Relaxed structures: In0.375Ga0.625As0.125Sb0.875/In0.375Al0.625As0.3125Sb0.6875 on GaSb(001)

Each layer is strained to the substrate's lattice, and an alloy is one quasirandom cell.

A superlattice of the two layers (Al15As10Ga15In18Sb38), relaxed in r2SCAN:
96
Lattice="8.6394 0 0 0 8.6394 0 0 0 37.4845" pbc="T T T"
In 8.529 0.027 0.873
In 8.536 4.298 0.861
Ga 4.434 4.356 0.986
In 4.429 8.602 0.984
Sb 2.236 4.328 2.435
Sb 2.132 0.003 2.54
As 6.408 4.328 2.464
As 6.508 0.004 2.574
Ga 6.466 6.456 3.838
Ga 6.451 2.192 3.874
Ga 2.184 2.197 3.996
Ga 2.164 6.452 3.975
Sb 8.614 2.263 5.429
Sb 8.607 6.397 5.385
Sb 4.343 6.482 5.438
Sb 4.342 2.162 5.515
Ga 4.33 4.359 7.002
Ga 8.626 4.36 7.015
Ga 4.331 8.604 7.011
In 8.632 8.625 7.042
Sb 2.164 4.404 8.534
Sb 6.474 4.406 8.529
Sb 6.371 8.557 8.645
Sb 2.272 8.561 8.653
In 6.441 2.2 10.203
Ga 2.2 6.441 10.227
Ga 6.445 6.442 10.187
In 2.209 2.204 10.254
Sb 8.616 6.472 11.683
Sb 4.354 6.373 11.804
Sb 8.617 2.152 11.886
Sb 4.357 2.27 12.004
Ga 4.427 4.374 13.54
In 8.543 4.372 13.526
In 4.411 8.59 13.513
In 8.54 8.573 13.528
Sb 2.263 4.35 15.057
As 6.378 4.349 15.059
As 6.466 8.621 15.147
Sb 2.165 8.618 15.154
Ga 6.441 2.183 16.432
Ga 6.429 6.465 16.45
Ga 2.192 2.192 16.587
Ga 2.205 6.454 16.625
Sb 8.596 2.241 17.99
Sb 8.592 6.389 17.964
Sb 4.36 2.155 18.104
Sb 4.368 6.485 18.126
Al 8.591 4.337 19.598
In 8.608 8.613 19.625
Al 4.349 0.003 19.683
Al 4.363 4.316 19.655
Sb 2.133 4.382 21.1
Sb 6.503 4.374 21.221
Sb 2.227 8.579 21.265
Sb 6.41 8.58 21.329
Al 2.174 6.416 22.791
In 2.094 2.225 22.866
Al 6.462 6.442 22.871
In 6.557 2.189 22.961
Sb 4.289 6.327 24.402
Sb 0.026 6.462 24.354
As 0.04 2.185 24.493
Sb 4.291 2.275 24.556
In 0.099 0.07 26.032
In 4.223 8.587 26.031
In 0.013 4.259 26.104
Al 4.304 4.335 26.169
As 2.268 4.304 27.579
As 6.367 4.29 27.563
As 2.174 0.021 27.67
Sb 6.469 0.012 27.656
Al 2.194 6.459 28.872
Al 2.278 2.187 28.968
Al 6.444 6.336 28.961
Al 6.343 2.284 29.055
Sb 0.019 2.262 30.404
Sb 0.029 6.358 30.37
As 4.284 2.187 30.484
Sb 4.288 6.469 30.498
Al 4.301 0.122 31.918
Al 4.274 4.213 31.951
Al 0.045 4.329 32.032
In 0.01 8.611 31.996
Sb 6.463 4.358 33.459
Sb 2.178 4.351 33.582
Sb 2.27 8.608 33.626
Sb 6.361 8.608 33.563
Al 6.415 6.447 35.077
In 6.54 2.198 35.214
Al 2.226 6.461 35.181
In 2.095 2.177 35.331
Sb 8.599 6.486 36.584
As 8.587 2.157 36.831
Sb 4.369 6.382 36.769
Sb 4.368 2.258 36.933
